Relaxed surfaces of OZr4Zn2 (P4/mmm)

Miller indices refer to the conventional cell with roughly a = 3.3 Å, c = 11.3 Å. A slab's termination, or an adsorbate's site, needn't be the most stable one. Unless it was free, the lattice is the bulk crystal's, which may come from another functional.

A (001) slab (1 O, 2 Zn and 4 Zr atoms), relaxed in r2SCAN with the first 2 atoms held:
7
Lattice="3.2474 0 0 0 3.2474 0 0 0 24.2745" pbc="T T F"
Zn 1.624 1.624 11.533
Zr 0 0 13.255
O 0 0 7.309
Zr 1.624 1.624 7.615
Zr 0 0 9.71
Zn 1.624 1.624 15.029
Zr 0 0 16.682

A (110) slab (5 O, 10 Zn and 20 Zr atoms), relaxed in r2SCAN:
35
Lattice="4.5926 0 0 0 11.5109 0 0 0 24.1851" pbc="T T F"
O 0 0 7.345
Zn 2.296 3.907 7.357
Zr 0 5.755 7.425
Zn 2.296 7.603 7.357
Zr 2.296 0 7.676
Zr 0 2.225 7.684
Zr 0 9.285 7.684
Zr 2.296 5.755 9.632
Zr 0 0 9.794
Zn 0 4.084 9.811
Zn 0 7.427 9.811
O 2.296 0 9.879
Zr 2.296 2.265 9.859
Zr 2.296 9.245 9.859
O 0 0 12.093
Zr 2.296 0 12.093
Zr 0 2.269 12.093
Zn 2.296 4.156 12.093
Zr 0 5.755 12.093
Zn 2.296 7.355 12.093
Zr 0 9.242 12.093
O 2.296 0 14.306
Zr 2.296 2.265 14.327
Zr 2.296 9.245 14.327
Zr 0 0 14.391
Zn 0 4.084 14.374
Zn 0 7.427 14.374
Zr 2.296 5.755 14.553
Zr 2.296 0 16.509
Zr 0 2.225 16.501
Zr 0 9.285 16.501
O 0 0 16.84
Zn 2.296 3.907 16.828
Zr 0 5.755 16.76
Zn 2.296 7.603 16.828

A (103) slab (10 O, 20 Zn and 40 Zr atoms), relaxed in r2SCAN:
70
Lattice="3.2474 0 0 0 30.1604 0 0 0 27.394" pbc="T T F"
O 0 30.151 7.864
Zr 0 21.48 8.467
Zn 1.624 23.766 8.527
Zn 1.624 19.134 8.617
Zr 0 26.234 8.605
Zr 0 6.423 8.671
Zn 1.624 8.726 8.708
Zr 1.624 29.044 8.655
Zn 1.624 4.054 8.783
Zr 0 11.206 8.803
Zr 0 1.718 8.948
Zr 1.624 14.008 8.954
Zr 0 16.776 9.063
O 0 28.091 9.934
O 0 12.955 10.172
Zn 1.624 21.821 10.786
Zr 0 24.299 10.915
Zn 1.624 6.779 10.997
Zr 0 19.428 11.021
Zr 0 9.232 11.107
Zr 0 4.399 11.18
Zr 1.624 27.028 11.19
Zn 1.624 2.016 11.333
Zr 1.624 11.956 11.411
Zn 1.624 17.085 11.389
Zr 0 29.755 11.477
Zr 0 14.702 11.6
O 0 25.996 12.438
O 0 10.923 12.635
Zr 0 22.15 13.248
Zn 1.624 19.715 13.369
Zn 1.624 4.652 13.517
Zr 0 7.075 13.466
Zr 1.624 24.915 13.596
Zr 0 2.295 13.697
Zr 0 17.375 13.697
Zr 1.624 9.836 13.798
Zr 0 27.676 13.928
Zn 1.624 30.099 13.877
Zn 1.624 15.036 14.025
Zr 0 12.601 14.146
O 0 23.828 14.759
O 0 8.755 14.956
Zr 0 20.049 15.794
Zr 0 4.996 15.917
Zn 1.624 17.666 16.005
Zr 1.624 22.795 15.983
Zn 1.624 2.574 16.061
Zr 0 0.192 16.214
Zr 1.624 7.723 16.204
Zr 0 25.519 16.287
Zr 0 15.323 16.373
Zn 1.624 27.971 16.397
Zr 0 10.452 16.479
Zn 1.624 12.93 16.608
O 0 21.795 17.222
O 0 6.66 17.46
Zr 0 17.975 18.331
Zr 0 2.872 18.446
Zr 1.624 20.743 18.44
Zn 1.624 0.536 18.611
Zr 0 23.545 18.591
Zr 1.624 5.707 18.739
Zn 1.624 26.025 18.686
Zr 0 28.328 18.723
Zr 0 8.517 18.789
Zn 1.624 15.617 18.777
Zn 1.624 10.985 18.867
Zr 0 13.27 18.927
O 0 4.6 19.53

A (111) slab (5 O, 10 Zn and 20 Zr atoms), relaxed in r2SCAN with the first 13 atoms held:
35
Lattice="4.5926 0 0 2.2963 11.7377 0 0 0 25.908" pbc="T T F"
Zr 2.296 10.39 11.215
O 4.593 10.39 11.215
Zr 2.296 0.846 11.652
Zn 4.593 2.608 12.004
Zr 2.296 4.297 12.341
Zn 4.593 5.985 12.678
Zr 2.296 7.748 13.029
O 2.296 9.941 13.467
Zr 4.593 9.941 13.467
Zr 4.593 0.396 13.904
Zn 2.296 2.159 14.256
Zr 4.593 3.847 14.593
Zn 2.296 5.536 14.93
Zn 4.593 3.617 7.699
Zr 2.296 5.4 8.003
Zn 4.593 7.153 7.993
Zr 2.296 8.667 8.651
O 2.296 10.887 8.772
Zr 4.593 10.83 9.079
Zr 4.593 1.264 9.47
Zn 2.296 2.959 9.507
Zr 4.593 4.774 10.09
Zn 2.296 6.445 10.529
Zr 4.593 8.183 10.771
Zr 4.593 7.277 15.248
O 4.593 9.497 15.626
Zr 2.296 9.481 15.71
Zr 4.593 11.72 16.175
Zn 4.593 1.814 16.623
Zr 2.296 3.366 16.862
Zn 4.593 5.1 17.298
Zr 2.296 6.86 17.369
Zr 4.593 9.043 17.785
O 2.296 8.976 18.098
Zr 2.296 11.21 18.165
